Relaxed structures from a DFT study of Si substituting for Co at the coincidence interface of B20 CoSi(001) with Ru(0001)

They can include metastable forms and reference structures, such as a clean host or a free molecule. Learned potentials proposed many of the starting structures, and made any amorphous part.

A periodic cell (Co59Ru60Si61), relaxed in r2SCAN with the first 35 atoms held:
180
Lattice="8.7644 4.3822 0 -4.3822 8.7644 0 -0.4454 -0.5317 22.0139" pbc="T T T"
Ru 6.152 5.039 18.235
Ru -1.704 7.624 18.247
Ru 2.967 8.652 18.239
Ru 4.85 10.353 18.237
Ru 2.068 1.656 18.336
Ru 1.381 4.234 18.259
Ru 0.808 6.862 18.334
Ru 5.459 7.745 18.303
Ru 2.334 11.246 18.254
Ru 4.05 3.344 18.369
Ru -1.215 5.095 18.37
Ru 0.221 9.456 18.442
Ru -0.606 2.473 18.492
Ru -0.081 -0.174 18.567
Ru 3.491 5.972 18.563
Si 1.518 5.778 20.31
Si -2.846 5.906 20.283
Si 5.727 5.969 20.322
Co 2.265 7.986 20.345
Si 1.44 10.272 20.301
Co 2.367 3.61 20.377
Co -2.054 3.701 20.404
Co 6.685 3.731 20.366
Co -2.191 8.228 20.38
Si 1.256 1.531 20.461
Si 0.102 3.701 20.8
Si 4.454 8.05 20.829
Si 0.047 8.065 20.764
Si 4.497 3.641 21.019
Co -0.761 5.935 21.112
Si -4.341 8.024 21.062
Co 3.595 10.253 21.07
Co -0.853 1.538 21.203
Co 3.602 5.895 21.247
Co -0.76 10.262 21.161
Co 1.809 5.435 0.42
Co -2.583 5.492 0.402
Co 1.813 9.829 0.397
Co 1.788 1.103 0.499
Si 2.699 3.305 0.512
Co 6.186 5.483 0.453
Si -1.689 7.72 0.461
Si 2.67 7.686 0.493
Si 7.052 7.733 0.504
Si 2.696 12.078 0.47
Si -0.331 5.51 1.237
Si 4.052 9.883 1.237
Si -0.352 1.141 1.295
Co 4.946 3.253 1.345
Si 4.06 5.504 1.31
Co -3.845 7.643 1.336
Co 0.546 7.64 1.345
Si -0.318 9.872 1.259
Co 0.55 3.276 1.376
Co 4.936 7.659 1.374
Co -1.653 4.212 2.626
Co 2.731 4.193 2.636
Co 7.111 4.184 2.618
Co -1.649 8.57 2.621
Co 2.728 8.576 2.613
Si 1.857 1.955 2.69
Si -2.522 6.336 2.656
Si 1.852 6.325 2.668
Si 6.239 6.337 2.683
Si 1.863 10.704 2.659
Co -0.391 2.004 3.546
Co 4.003 1.996 3.533
Si 0.483 4.147 3.493
Si 4.876 4.133 3.487
Co -0.385 6.379 3.534
Co 3.994 6.376 3.544
Si -3.893 8.523 3.476
Si 0.49 8.519 3.474
Si 4.866 8.531 3.49
Co 3.997 10.762 3.527
Co 1.804 1.079 4.812
Co -2.576 5.471 4.819
Co 1.804 5.461 4.826
Co 6.188 5.459 4.813
Co 1.803 9.838 4.81
Si -1.706 3.323 4.869
Si 2.679 3.317 4.873
Si -1.706 7.7 4.853
Si 2.677 7.696 4.853
Si 2.677 12.082 4.86
Si -0.334 1.127 5.676
Co 0.539 3.274 5.74
Co 4.913 3.267 5.731
Si -0.338 5.512 5.684
Si 4.048 5.494 5.68
Co 0.539 7.622 5.729
Co 4.923 7.642 5.727
Co -3.848 7.655 5.717
Si -0.339 9.895 5.663
Si 4.046 9.902 5.675
Co -1.635 4.209 7.005
Co 2.739 4.18 7.02
Co 7.117 4.194 6.992
Co -1.636 8.575 6.975
Co 2.735 8.569 6.985
Si 1.862 1.944 7.084
Si 1.867 6.324 7.09
Si 6.237 6.299 7.077
Si -2.51 6.376 7.073
Si 1.862 10.739 7.056
Si -3.89 8.531 7.849
Si 4.877 8.527 7.823
Si 0.488 8.558 7.784
Co -0.372 1.979 7.903
Co 3.98 1.974 7.934
Si 4.88 4.114 7.902
Si 0.505 4.165 7.862
Co 4.025 6.34 7.899
Co 3.957 10.788 7.911
Co -0.388 6.475 8.1
Co -2.653 5.456 9.12
Co 1.81 9.757 9.139
Co 1.902 0.987 9.231
Co 1.818 5.46 9.239
Si -1.75 3.213 9.255
Co 6.218 5.379 9.284
Si 2.883 7.759 9.268
Si 2.65 3.239 9.507
Si 2.673 12.022 9.588
Si -1.683 7.643 9.76
Co -3.849 7.648 9.934
Si -0.214 1.078 10.033
Co 4.846 3.178 10.028
Co 0.448 3.314 9.977
Si 4.05 5.501 10.047
Co 4.953 7.649 10.025
Si -0.706 5.224 10.065
Si 0.763 7.251 10.079
Si -0.245 9.766 10.072
Si 3.996 9.903 10.087
Ru -1.689 3.584 11.825
Ru 2.985 4.413 11.835
Ru 2.473 7.12 11.796
Ru -2.329 6.255 11.857
Ru -0.313 8.064 11.906
Ru 1.856 9.766 11.908
Ru 0.456 5.339 12.015
Ru -2.902 8.877 11.976
Ru 3.487 1.909 12.097
Ru 7.578 5.365 12.114
Ru 5.095 6.225 12.111
Ru 4.472 8.842 12.139
Ru 3.823 11.516 12.06
Ru 0.969 2.663 12.16
Ru 5.676 3.648 12.154
Ru -1.206 5.072 14.049
Ru -0.017 -0.154 14.136
Ru -0.628 2.474 14.122
Ru 4.05 3.365 14.136
Ru 3.449 5.955 14.108
Ru 0.865 6.843 14.088
Ru -1.809 7.693 14.071
Ru 2.849 8.553 14.056
Ru 0.259 9.478 14.077
Ru 4.941 10.376 14.119
Ru 2.301 11.184 14.131
Ru 2.039 1.545 14.232
Ru 1.473 4.192 14.166
Ru 5.572 7.696 14.18
Ru 6.115 5.096 14.267
Ru 3.617 1.853 16.247
Ru 5.599 3.571 16.225
Ru 0.327 5.384 16.198
Ru -2.252 6.206 16.197
Ru -0.224 8.002 16.162
Ru 4.442 8.867 16.161
Ru 1.799 9.708 16.217
Ru 3.854 11.545 16.198
Ru -1.024 1.001 16.284
Ru 0.909 2.724 16.27
Ru -1.671 3.609 16.266
Ru 3 4.512 16.274
Ru 4.978 6.254 16.261
Ru 2.405 7.104 16.255
Ru -2.846 8.825 16.274

A periodic cell (Co59Ru60Si61), relaxed in r2SCAN with the first 35 atoms held:
180
Lattice="8.7644 4.3822 0 -4.3822 8.7644 0 -0.4454 -0.5317 22.0139" pbc="T T T"
Ru 6.152 5.039 18.235
Ru -1.704 7.624 18.247
Ru 2.967 8.652 18.239
Ru 4.85 10.353 18.237
Ru 2.068 1.656 18.336
Ru 1.381 4.234 18.259
Ru 0.808 6.862 18.334
Ru 5.459 7.745 18.303
Ru 2.334 11.246 18.254
Ru 4.05 3.344 18.369
Ru -1.215 5.095 18.37
Ru 0.221 9.456 18.442
Ru -0.606 2.473 18.492
Ru -0.081 -0.174 18.567
Ru 3.491 5.972 18.563
Si 1.518 5.778 20.31
Si -2.846 5.906 20.283
Si 5.727 5.969 20.322
Co 2.265 7.986 20.345
Si 1.44 10.272 20.301
Co 2.367 3.61 20.377
Co -2.054 3.701 20.404
Co 6.685 3.731 20.366
Co -2.191 8.228 20.38
Si 1.256 1.531 20.461
Si 0.102 3.701 20.8
Si 4.454 8.05 20.829
Si 0.047 8.065 20.764
Si 4.497 3.641 21.019
Co -0.761 5.935 21.112
Si -4.341 8.024 21.062
Co 3.595 10.253 21.07
Co -0.853 1.538 21.203
Co 3.602 5.895 21.247
Co -0.76 10.262 21.161
Co 1.81 5.442 0.418
Co -2.583 5.5 0.398
Co 1.813 9.838 0.395
Co 1.788 1.111 0.496
Si 2.7 3.312 0.508
Co 6.185 5.49 0.451
Si -1.688 7.729 0.457
Si 2.672 7.695 0.49
Si 7.053 7.741 0.501
Si 2.696 12.086 0.467
Si -0.329 5.522 1.232
Si 4.053 9.896 1.231
Si -0.352 1.153 1.291
Co 4.945 3.266 1.343
Si 4.061 5.516 1.308
Co -3.846 7.659 1.329
Co 0.547 7.657 1.339
Si -0.316 9.886 1.257
Co 0.55 3.289 1.367
Co 4.936 7.673 1.367
Co -1.656 4.228 2.618
Co 2.734 4.207 2.627
Co 7.108 4.204 2.612
Si -2.524 6.355 2.642
Co -1.65 8.589 2.613
Co 2.729 8.596 2.604
Si 1.859 1.973 2.684
Si 1.856 6.345 2.658
Si 6.237 6.355 2.678
Si 1.863 10.723 2.654
Co -0.392 2.026 3.535
Co 4.004 2.019 3.53
Si 0.486 4.168 3.478
Si 4.876 4.157 3.485
Co -0.387 6.4 3.515
Co 3.996 6.401 3.537
Si -3.895 8.547 3.465
Si 0.493 8.547 3.466
Si 4.864 8.553 3.48
Co 3.996 10.79 3.516
Co 1.798 1.1 4.808
Co -2.586 5.496 4.801
Co 1.817 5.485 4.802
Co 6.184 5.491 4.813
Si -1.703 7.728 4.833
Si 2.689 7.732 4.845
Co 1.812 9.88 4.808
Si -1.714 3.347 4.859
Si 2.684 3.342 4.864
Si 2.669 12.114 4.855
Si -0.337 5.53 5.637
Si -0.354 1.17 5.662
Co 0.537 3.299 5.713
Co 4.912 3.298 5.736
Si 4.054 5.529 5.679
Co -3.86 7.683 5.711
Co 0.554 7.682 5.684
Co 4.921 7.68 5.735
Si -0.328 9.928 5.667
Si 4.045 9.938 5.662
Co -1.678 4.231 6.99
Co 2.753 4.206 7.01
Co 7.096 4.235 6.993
Si -2.541 6.384 7.028
Si 1.886 6.362 7.042
Co -1.654 8.61 6.961
Co 2.766 8.632 6.973
Si 1.857 1.99 7.065
Si 6.227 6.346 7.114
Si 1.874 10.786 7.068
Si 0.5 4.222 7.814
Co -0.354 6.397 7.793
Si -3.936 8.637 7.774
Si 0.535 8.557 7.78
Co 3.951 1.989 7.945
Co -0.372 2.059 7.916
Si 4.881 4.143 7.927
Co 4.017 6.391 7.898
Si 4.868 8.585 7.86
Co 3.971 10.942 8.054
Co 1.823 9.841 9.13
Co 1.756 0.927 9.237
Co 1.85 5.487 9.174
Co -2.654 5.621 9.173
Si -1.476 7.75 9.172
Si -1.729 3.395 9.26
Co 6.237 5.407 9.337
Si 2.73 7.699 9.305
Si 2.619 3.305 9.428
Si 2.595 12.01 9.794
Co 0.612 7.606 9.929
Co 4.762 3.176 10.036
Co 0.455 3.536 9.99
Si 4.026 5.536 10.039
Si -0.534 5.58 9.982
Si -3.617 7.545 10.049
Co 4.941 7.688 9.997
Si -0.267 1.444 10.111
Si -0.263 9.715 10.059
Si 3.879 9.762 10.101
Ru -1.688 3.572 11.795
Ru 2.976 4.39 11.801
Ru -2.265 6.213 11.918
Ru 2.403 7.095 11.901
Ru 1.813 9.698 11.887
Ru 3.813 11.496 11.912
Ru 0.447 5.324 12.044
Ru -2.853 8.865 12.003
Ru 3.502 1.856 12.09
Ru 7.572 5.305 12.108
Ru 5.102 6.211 12.093
Ru -0.253 7.988 12.106
Ru 0.952 2.658 12.15
Ru 5.638 3.628 12.158
Ru 4.486 8.803 12.154
Ru -0.013 -0.186 14.124
Ru -0.637 2.448 14.119
Ru 4.038 3.347 14.143
Ru -1.205 5.041 14.06
Ru 3.453 5.94 14.103
Ru 0.868 6.827 14.111
Ru -1.818 7.678 14.106
Ru 2.86 8.55 14.07
Ru 0.258 9.478 14.1
Ru 4.945 10.358 14.119
Ru 2.317 11.165 14.115
Ru 2.028 1.531 14.214
Ru 1.469 4.178 14.166
Ru 5.58 7.67 14.182
Ru 6.11 5.079 14.264
Ru 3.604 1.851 16.246
Ru 5.598 3.561 16.223
Ru 0.327 5.371 16.203
Ru -2.255 6.196 16.203
Ru -0.221 7.995 16.18
Ru 4.449 8.857 16.167
Ru 1.806 9.705 16.211
Ru 3.851 11.533 16.19
Ru 0.909 2.716 16.271
Ru -1.669 3.594 16.269
Ru 3.005 4.503 16.273
Ru 7.743 5.366 16.282
Ru 4.978 6.244 16.263
Ru 2.411 7.096 16.259
Ru -2.856 8.82 16.287

A periodic cell (Co59Ru60Si61), relaxed in r2SCAN with the first 35 atoms held:
180
Lattice="8.7644 4.3822 0 -4.3822 8.7644 0 -0.4454 -0.5317 22.0139" pbc="T T T"
Ru 6.152 5.039 18.235
Ru -1.704 7.624 18.247
Ru 2.967 8.652 18.239
Ru 4.85 10.353 18.237
Ru 2.068 1.656 18.336
Ru 1.381 4.234 18.259
Ru 0.808 6.862 18.334
Ru 5.459 7.745 18.303
Ru 2.334 11.246 18.254
Ru 4.05 3.344 18.369
Ru -1.215 5.095 18.37
Ru 0.221 9.456 18.442
Ru -0.606 2.473 18.492
Ru -0.081 -0.174 18.567
Ru 3.491 5.972 18.563
Si 1.518 5.778 20.31
Si -2.846 5.906 20.283
Si 5.727 5.969 20.322
Co 2.265 7.986 20.345
Si 1.44 10.272 20.301
Co 2.367 3.61 20.377
Co -2.054 3.701 20.404
Co 6.685 3.731 20.366
Co -2.191 8.228 20.38
Si 1.256 1.531 20.461
Si 0.102 3.701 20.8
Si 4.454 8.05 20.829
Si 0.047 8.065 20.764
Si 4.497 3.641 21.019
Co -0.761 5.935 21.112
Si -4.341 8.024 21.062
Co 3.595 10.253 21.07
Co -0.853 1.538 21.203
Co 3.602 5.895 21.247
Co -0.76 10.262 21.161
Co 1.797 5.44 0.419
Co -2.597 5.497 0.4
Co 1.8 9.835 0.396
Co 1.775 1.109 0.498
Si 2.687 3.308 0.509
Co 6.173 5.488 0.453
Si -1.701 7.724 0.459
Si 2.656 7.69 0.489
Si 7.039 7.736 0.5
Si 2.684 12.082 0.468
Si -0.346 5.517 1.235
Si 4.036 9.891 1.234
Si -0.368 1.147 1.294
Co 4.929 3.263 1.341
Si 4.043 5.511 1.308
Co -3.862 7.654 1.332
Co 0.529 7.652 1.34
Si -0.333 9.881 1.258
Co 0.533 3.284 1.37
Co 4.919 7.668 1.367
Co -1.681 4.221 2.617
Co 2.706 4.203 2.629
Co 7.085 4.198 2.614
Si -2.549 6.348 2.647
Co -1.676 8.584 2.616
Co 2.7 8.591 2.606
Si 1.833 1.966 2.689
Si 1.826 6.337 2.662
Si 6.212 6.347 2.68
Si 1.837 10.717 2.657
Co -0.419 2.014 3.543
Co 3.975 2.015 3.531
Si 4.847 4.149 3.481
Si 0.455 4.159 3.484
Co -0.417 6.395 3.522
Co 3.963 6.394 3.538
Si -3.92 8.538 3.474
Si 0.461 8.538 3.47
Si 4.832 8.545 3.478
Co 3.965 10.782 3.523
Co 1.773 1.098 4.816
Co -2.625 5.484 4.799
Co 1.772 5.479 4.814
Co 6.144 5.477 4.813
Si -1.739 7.719 4.846
Si 2.64 7.723 4.848
Co 1.767 9.869 4.812
Si -1.752 3.334 4.852
Si 2.642 3.335 4.867
Si 2.639 12.102 4.86
Si -0.381 5.525 5.65
Si -0.378 1.149 5.678
Co 0.497 3.286 5.724
Co 4.871 3.28 5.733
Si 3.998 5.525 5.67
Co -3.892 7.681 5.715
Co 0.505 7.673 5.707
Co 4.871 7.668 5.722
Si -0.365 9.915 5.67
Si 3.997 9.925 5.671
Co -1.714 4.204 6.973
Co 2.695 4.194 7.022
Co 7.06 4.227 6.996
Si -2.592 6.362 7.027
Co -1.666 8.613 6.974
Co 2.679 8.61 6.986
Si 1.832 1.975 7.065
Si 6.194 6.349 7.09
Si 1.812 6.353 7.068
Si 1.808 10.764 7.082
Si 0.428 4.188 7.834
Si 4.851 4.222 7.827
Co -0.45 6.381 7.834
Si 0.458 8.525 7.839
Si -3.949 8.555 7.845
Si 4.794 8.558 7.835
Co -0.428 2.013 7.915
Co 3.96 6.399 7.891
Co 3.905 10.816 7.924
Co 3.952 2.109 8.087
Co -2.676 5.473 9.109
Co 1.829 1.023 9.177
Co 1.762 5.475 9.189
Co 1.727 9.871 9.188
Si -1.783 3.305 9.275
Co 6.119 5.371 9.31
Si -1.72 7.614 9.319
Si 2.671 7.762 9.332
Si 2.464 3.331 9.381
Si 2.725 12.086 9.728
Co 0.534 7.504 9.931
Co -3.814 7.661 9.945
Si -0.238 1.139 10.036
Co 0.354 3.392 9.992
Si -0.607 5.457 9.981
Co 4.894 7.717 10.007
Si 4.754 2.93 10.122
Si 3.927 5.7 10.053
Si -0.447 9.479 10.103
Si 3.952 9.901 10.081
Ru 3.014 4.331 11.652
Ru -1.694 3.582 11.83
Ru -2.287 6.258 11.865
Ru 2.422 7.093 11.857
Ru 1.87 9.71 11.933
Ru 0.49 5.326 11.998
Ru -2.845 8.854 11.975
Ru 3.579 1.819 12.108
Ru 0.97 2.639 12.14
Ru 5.723 3.635 12.062
Ru 7.622 5.356 12.127
Ru 5.112 6.216 12.088
Ru -0.221 7.974 12.14
Ru 4.486 8.832 12.142
Ru 3.873 11.484 12.067
Ru -1.187 5.058 14.045
Ru 0.01 -0.165 14.139
Ru -0.612 2.467 14.117
Ru 4.06 3.36 14.129
Ru 1.489 4.179 14.139
Ru 3.471 5.937 14.104
Ru 0.896 6.807 14.12
Ru -1.808 7.685 14.104
Ru 2.878 8.545 14.069
Ru 0.29 9.474 14.123
Ru 4.969 10.356 14.121
Ru 2.311 11.185 14.119
Ru 2.045 1.545 14.224
Ru 6.113 5.088 14.249
Ru 5.583 7.688 14.17
Ru 3.618 1.857 16.248
Ru 5.605 3.571 16.216
Ru 0.336 5.37 16.202
Ru -2.244 6.2 16.202
Ru -0.208 7.992 16.183
Ru 4.456 8.858 16.166
Ru 1.818 9.71 16.217
Ru 3.861 11.538 16.195
Ru -1.021 0.994 16.278
Ru 0.921 2.723 16.264
Ru -1.664 3.602 16.264
Ru 3.013 4.504 16.268
Ru 4.988 6.245 16.259
Ru 2.421 7.092 16.262
Ru -2.841 8.825 16.278

A periodic cell (Co59Ru60Si61), relaxed in r2SCAN with the first 35 atoms held:
180
Lattice="8.7644 4.3822 0 -4.3822 8.7644 0 -0.4454 -0.5317 22.0139" pbc="T T T"
Ru 6.152 5.039 18.235
Ru -1.704 7.624 18.247
Ru 2.967 8.652 18.239
Ru 4.85 10.353 18.237
Ru 2.068 1.656 18.336
Ru 1.381 4.234 18.259
Ru 0.808 6.862 18.334
Ru 5.459 7.745 18.303
Ru 2.334 11.246 18.254
Ru 4.05 3.344 18.369
Ru -1.215 5.095 18.37
Ru 0.221 9.456 18.442
Ru -0.606 2.473 18.492
Ru -0.081 -0.174 18.567
Ru 3.491 5.972 18.563
Si 1.518 5.778 20.31
Si -2.846 5.906 20.283
Si 5.727 5.969 20.322
Co 2.265 7.986 20.345
Si 1.44 10.272 20.301
Co 2.367 3.61 20.377
Co -2.054 3.701 20.404
Co 6.685 3.731 20.366
Co -2.191 8.228 20.38
Si 1.256 1.531 20.461
Si 0.102 3.701 20.8
Si 4.454 8.05 20.829
Si 0.047 8.065 20.764
Si 4.497 3.641 21.019
Co -0.761 5.935 21.112
Si -4.341 8.024 21.062
Co 3.595 10.253 21.07
Co -0.853 1.538 21.203
Co 3.602 5.895 21.247
Co -0.76 10.262 21.161
Co 1.821 5.439 0.42
Co -2.571 5.496 0.401
Co 1.825 9.834 0.396
Co 1.802 1.108 0.498
Si 2.713 3.311 0.512
Co 6.198 5.486 0.452
Si -1.676 7.727 0.46
Si 2.683 7.692 0.494
Si 7.066 7.739 0.504
Si 2.708 12.084 0.471
Si -0.313 5.517 1.236
Si 4.068 9.891 1.233
Si -0.335 1.148 1.294
Co 4.962 3.261 1.349
Si 4.077 5.511 1.309
Co 0.562 7.647 1.346
Co -3.83 7.651 1.335
Si -0.3 9.88 1.259
Co 0.567 3.281 1.376
Co 4.953 7.665 1.372
Co -1.627 4.218 2.624
Co 2.76 4.202 2.635
Co 7.136 4.196 2.62
Si -2.496 6.346 2.65
Co -1.622 8.578 2.619
Co 2.753 8.585 2.611
Si 1.887 1.966 2.687
Si 1.879 6.336 2.667
Si 6.264 6.346 2.682
Si 1.887 10.716 2.657
Co -0.36 2.011 3.544
Co 4.033 2.009 3.533
Si 4.906 4.149 3.491
Si 0.517 4.159 3.491
Co -0.358 6.387 3.529
Co 4.025 6.389 3.542
Si -3.862 8.535 3.474
Si 0.518 8.533 3.476
Si 4.894 8.542 3.48
Co 4.024 10.778 3.519
Co 1.847 1.09 4.807
Co -2.549 5.474 4.807
Co 1.853 5.477 4.824
Co 6.227 5.475 4.825
Co 1.846 9.86 4.807
Si -1.667 3.333 4.857
Si 2.728 3.336 4.874
Si -1.667 7.712 4.852
Si 2.71 7.714 4.853
Si 2.717 12.103 4.867
Si -0.29 1.139 5.675
Co 0.59 3.286 5.726
Co 4.96 3.293 5.739
Si -0.296 5.528 5.669
Si 4.093 5.525 5.69
Co 4.959 7.644 5.723
Co -3.81 7.67 5.717
Co 0.583 7.656 5.715
Si -0.286 9.905 5.667
Si 4.071 9.92 5.655
Co -1.612 4.203 6.986
Co 2.824 4.224 7.027
Co 7.156 4.216 7.021
Co -1.596 8.589 6.976
Co 2.78 8.581 6.989
Si 1.928 1.961 7.059
Si 6.296 6.339 7.094
Si -2.491 6.373 7.07
Si 1.927 6.365 7.093
Si 1.903 10.743 7.057
Si 0.575 4.202 7.821
Si 0.532 8.514 7.843
Si -3.829 8.558 7.846
Si 4.91 8.608 7.75
Co -0.275 1.993 7.887
Co 4.04 1.982 7.913
Si 4.954 4.141 7.909
Co -0.37 6.392 7.881
Co 4.027 10.796 7.905
Co 4.09 6.493 8.067
Co 1.893 9.82 9.14
Co 1.955 1.044 9.223
Si -1.492 3.317 9.184
Co -2.613 5.362 9.187
Co 1.899 5.461 9.202
Co 6.233 5.509 9.311
Si 2.723 3.264 9.405
Si 2.697 7.716 9.419
Si -1.612 7.665 9.503
Si 2.738 12.116 9.541
Co -3.761 7.689 9.929
Co 4.91 3.148 10.004
Co 0.578 3.411 9.996
Si -0.472 5.474 9.973
Co 0.596 7.543 9.96
Si -0.198 9.7 10.044
Si -0.127 1.159 10.071
Si 4.038 5.328 10.057
Si 5.133 7.58 10.129
Si 3.986 10.033 10.089
Ru -1.659 3.627 11.631
Ru 2.924 4.394 11.875
Ru -2.312 6.285 11.867
Ru 2.356 7.094 11.92
Ru 1.801 9.732 11.891
Ru -2.895 8.848 12.008
Ru 4.405 8.836 12.033
Ru 3.47 1.865 12.055
Ru 0.436 5.332 12.059
Ru 7.562 5.357 12.098
Ru 5.053 6.181 12.054
Ru -0.289 8.005 12.104
Ru 3.804 11.527 12.051
Ru 0.924 2.643 12.172
Ru 5.652 3.635 12.154
Ru -0.029 -0.157 14.136
Ru -0.667 2.464 14.125
Ru 4.035 3.347 14.128
Ru -1.242 5.056 14.051
Ru 3.433 5.945 14.107
Ru 0.846 6.841 14.12
Ru -1.838 7.687 14.106
Ru 5.558 7.69 14.144
Ru 2.85 8.553 14.06
Ru 0.238 9.488 14.092
Ru 4.932 10.346 14.081
Ru 2.288 11.179 14.129
Ru 2.028 1.545 14.224
Ru 1.444 4.175 14.177
Ru 6.105 5.089 14.263
Ru 3.607 1.854 16.247
Ru 5.589 3.569 16.221
Ru 0.311 5.374 16.202
Ru -2.27 6.2 16.199
Ru -0.233 8.004 16.183
Ru 4.441 8.863 16.154
Ru 1.797 9.704 16.209
Ru 3.852 11.533 16.187
Ru 0.896 2.721 16.276
Ru -1.688 3.605 16.262
Ru 3.001 4.503 16.272
Ru 7.728 5.378 16.282
Ru 4.976 6.252 16.25
Ru 2.406 7.1 16.261
Ru -2.859 8.826 16.279

A periodic cell (Co59Ru60Si61), relaxed in r2SCAN with the first 35 atoms held:
180
Lattice="8.7644 4.3822 0 -4.3822 8.7644 0 -0.4454 -0.5317 22.0139" pbc="T T T"
Ru 6.152 5.039 18.235
Ru -1.704 7.624 18.247
Ru 2.967 8.652 18.239
Ru 4.85 10.353 18.237
Ru 2.068 1.656 18.336
Ru 1.381 4.234 18.259
Ru 0.808 6.862 18.334
Ru 5.459 7.745 18.303
Ru 2.334 11.246 18.254
Ru 4.05 3.344 18.369
Ru -1.215 5.095 18.37
Ru 0.221 9.456 18.442
Ru -0.606 2.473 18.492
Ru -0.081 -0.174 18.567
Ru 3.491 5.972 18.563
Si 1.518 5.778 20.31
Si -2.846 5.906 20.283
Si 5.727 5.969 20.322
Co 2.265 7.986 20.345
Si 1.44 10.272 20.301
Co 2.367 3.61 20.377
Co -2.054 3.701 20.404
Co 6.685 3.731 20.366
Co -2.191 8.228 20.38
Si 1.256 1.531 20.461
Si 0.102 3.701 20.8
Si 4.454 8.05 20.829
Si 0.047 8.065 20.764
Si 4.497 3.641 21.019
Co -0.761 5.935 21.112
Si -4.341 8.024 21.062
Co 3.595 10.253 21.07
Co -0.853 1.538 21.203
Co 3.602 5.895 21.247
Co -0.76 10.262 21.161
Co 1.804 5.427 0.418
Co -2.59 5.484 0.399
Co 1.807 9.822 0.394
Co 1.784 1.097 0.496
Si 2.694 3.296 0.508
Co 6.181 5.476 0.451
Si -1.695 7.713 0.457
Si 2.661 7.677 0.489
Si 7.043 7.724 0.499
Si 2.69 12.069 0.467
Si -0.339 5.495 1.23
Si 4.044 9.869 1.232
Si -0.359 1.126 1.29
Co 4.94 3.24 1.342
Si 4.052 5.489 1.306
Co -3.852 7.632 1.329
Co 0.538 7.627 1.34
Si -0.324 9.86 1.256
Co 0.544 3.261 1.368
Co 4.928 7.644 1.369
Co -1.666 4.189 2.619
Co 2.723 4.173 2.631
Co 7.101 4.168 2.614
Si -2.535 6.317 2.646
Co -1.66 8.555 2.617
Co 2.716 8.556 2.607
Si 1.848 1.936 2.688
Si 1.841 6.305 2.663
Si 6.225 6.315 2.68
Si 1.852 10.686 2.653
Co -0.401 1.974 3.54
Co 3.993 1.973 3.533
Si 0.471 4.121 3.477
Si 4.865 4.11 3.486
Co 3.983 6.348 3.542
Co -0.4 6.354 3.52
Si -3.903 8.501 3.47
Si 0.477 8.497 3.47
Si 4.848 8.503 3.479
Co 3.985 10.742 3.518
Co 1.794 1.051 4.814
Si -1.734 3.285 4.848
Co -2.595 5.435 4.799
Co 1.786 5.424 4.813
Co 6.175 5.428 4.816
Si -1.715 7.675 4.844
Si 2.656 7.662 4.844
Co 1.793 9.816 4.797
Si 2.674 3.289 4.867
Si 2.666 12.055 4.857
Si -0.374 5.475 5.645
Si -0.348 1.093 5.674
Co 0.523 3.214 5.705
Co 4.904 3.242 5.732
Si 4.024 5.464 5.682
Co -3.858 7.626 5.705
Co 0.525 7.601 5.705
Co 4.896 7.601 5.72
Si -0.343 9.857 5.665
Si 4.026 9.859 5.653
Co -1.693 4.12 6.99
Co 2.717 4.15 7.024
Co 7.124 4.174 7.005
Si -2.556 6.301 7.04
Co -1.663 8.545 6.982
Co 2.71 8.523 6.968
Si 1.843 10.685 7.036
Si 1.853 1.922 7.084
Si 1.826 6.286 7.113
Si 6.216 6.263 7.075
Si 0.466 4.167 7.72
Si -3.872 8.496 7.83
Si 0.48 8.461 7.82
Si 4.801 8.479 7.835
Co 3.985 1.931 7.917
Si 4.868 4.081 7.901
Co -0.421 6.315 7.871
Co 3.966 6.298 7.923
Co 3.961 10.731 7.867
Co -0.363 2.012 8.04
Co -2.659 5.396 9.123
Co 1.825 9.761 9.117
Si -1.897 3.22 9.206
Co 1.826 1.072 9.266
Co 1.648 5.171 9.322
Co 6.213 5.338 9.266
Si 2.694 7.647 9.325
Si -1.654 7.693 9.365
Si 2.694 11.95 9.442
Si 2.804 3.198 9.472
Co -3.779 7.543 9.895
Co 0.588 7.5 9.923
Co 4.916 3.118 10.04
Si 0.452 3.237 9.997
Co 4.829 7.617 10.013
Si -0.3 0.789 10.055
Si 4.038 5.474 10.053
Si -0.661 5.575 10.075
Si -0.235 9.659 10.055
Si 3.952 9.846 10.066
Ru -1.608 3.665 11.543
Ru 3.006 4.437 11.836
Ru -2.341 6.31 11.895
Ru 2.423 7.154 11.892
Ru 1.857 9.773 11.887
Ru 0.521 5.382 12.024
Ru -2.86 8.847 11.993
Ru 3.84 11.557 12.046
Ru 3.513 1.889 12.053
Ru 7.567 5.44 12.128
Ru 5.127 6.259 12.097
Ru -0.251 8.024 12.089
Ru 4.483 8.859 12.129
Ru 0.952 2.708 12.157
Ru 5.683 3.675 12.159
Ru -0.009 -0.136 14.129
Ru 4.062 3.365 14.13
Ru -1.203 5.071 14.071
Ru 3.466 5.973 14.099
Ru 0.873 6.849 14.105
Ru -1.804 7.703 14.097
Ru 2.868 8.578 14.062
Ru 0.268 9.506 14.09
Ru 4.938 10.391 14.112
Ru 2.313 11.204 14.124
Ru 2.056 1.556 14.2
Ru -0.63 2.502 14.155
Ru 1.473 4.21 14.168
Ru 5.595 7.712 14.177
Ru 6.114 5.115 14.27
Ru 3.613 1.864 16.243
Ru 5.602 3.577 16.224
Ru 0.331 5.388 16.207
Ru -2.254 6.212 16.193
Ru -0.212 8.013 16.185
Ru 4.451 8.877 16.163
Ru 1.811 9.72 16.209
Ru 3.859 11.556 16.196
Ru -1.022 1.008 16.284
Ru 0.918 2.731 16.27
Ru -1.668 3.617 16.272
Ru 3.013 4.516 16.27
Ru 4.981 6.261 16.26
Ru 2.412 7.11 16.256
Ru -2.844 8.837 16.27
